Relaxed structures: R-3m Sb(0001) on P63/mmc La(0001)

3 cells of Sb(0001) on 4 of La(0001), with [1-100] along [11-20]; the film is strained by +0.0% and +0.0% in the plane and +0.0% along its normal. The learned potential PET-MAD placed the film on the substrate, for up to three pairs of terminations. DFT then relaxed up to 6 Å on each side of the interface, with the rest of the substrate held and the rest of the film rigid, and the same atoms of each slab alone.

The interface (La16Sb24), relaxed in r2SCAN+rVV10:
40
Lattice="7.5005 0 0 -3.7503 6.4957 0 0 0 38.4" pbc="T T F"
La 0.004 2.159 7.28
La 3.754 2.159 7.28
La -1.871 5.407 7.28
La 1.879 5.407 7.28
La -1.863 3.236 10.049
La 1.887 3.236 10.049
La -3.738 6.484 10.049
La 0.012 6.484 10.049
La 0.066 4.602 12.948
La 1.694 1.191 13.03
La 5.759 1.22 13.133
La 3.999 4.401 13.1
La 2.044 3.497 15.554
La 3.483 0.713 15.778
La -1.314 3.693 16.341
La 3.214 6.225 16.589
Sb 0.885 1.953 18.105
Sb 3.858 3.442 18.464
Sb 0.296 5.781 18.57
Sb -0.926 3.491 19.887
Sb 2.862 5.773 19.917
Sb 2.817 1.353 20.226
Sb 1.566 3.569 22.144
Sb 5.299 1.369 22.175
Sb -2.212 5.694 22.164
Sb 0.303 1.363 23.706
Sb 4.053 3.528 23.706
Sb 0.303 5.693 23.706
Sb 2.803 1.363 25.968
Sb -0.947 3.528 25.968
Sb 2.803 5.693 25.968
Sb 5.309 1.366 27.458
Sb 1.558 3.532 27.458
Sb -2.192 5.697 27.458
Sb 0.307 1.365 29.779
Sb 4.057 3.53 29.779
Sb 0.307 5.695 29.779
Sb 2.805 1.365 31.278
Sb -0.946 3.53 31.278
Sb 2.805 5.695 31.278

The strained slab of R-3m Sb(0001) alone (Sb24), relaxed in r2SCAN+rVV10:
24
Lattice="7.5005 0 0 -3.7503 6.4957 0 0 0 25.92" pbc="T T F"
Sb 0.361 1.441 6.505
Sb 4.107 3.603 6.503
Sb 0.361 5.767 6.503
Sb 2.862 1.436 8.022
Sb -0.893 3.605 8.023
Sb 2.861 5.771 8.022
Sb 5.361 1.438 10.33
Sb 1.61 3.603 10.329
Sb -2.14 5.769 10.33
Sb 0.361 1.439 11.832
Sb 4.111 3.604 11.832
Sb 0.361 5.769 11.832
Sb 2.861 1.439 14.094
Sb -0.89 3.604 14.094
Sb 2.861 5.769 14.094
Sb 5.366 1.442 15.585
Sb 1.616 3.607 15.585
Sb -2.135 5.772 15.585
Sb 0.364 1.44 17.905
Sb 4.115 3.606 17.905
Sb 0.364 5.771 17.905
Sb 2.862 1.44 19.404
Sb -0.888 3.606 19.404
Sb 2.862 5.771 19.404
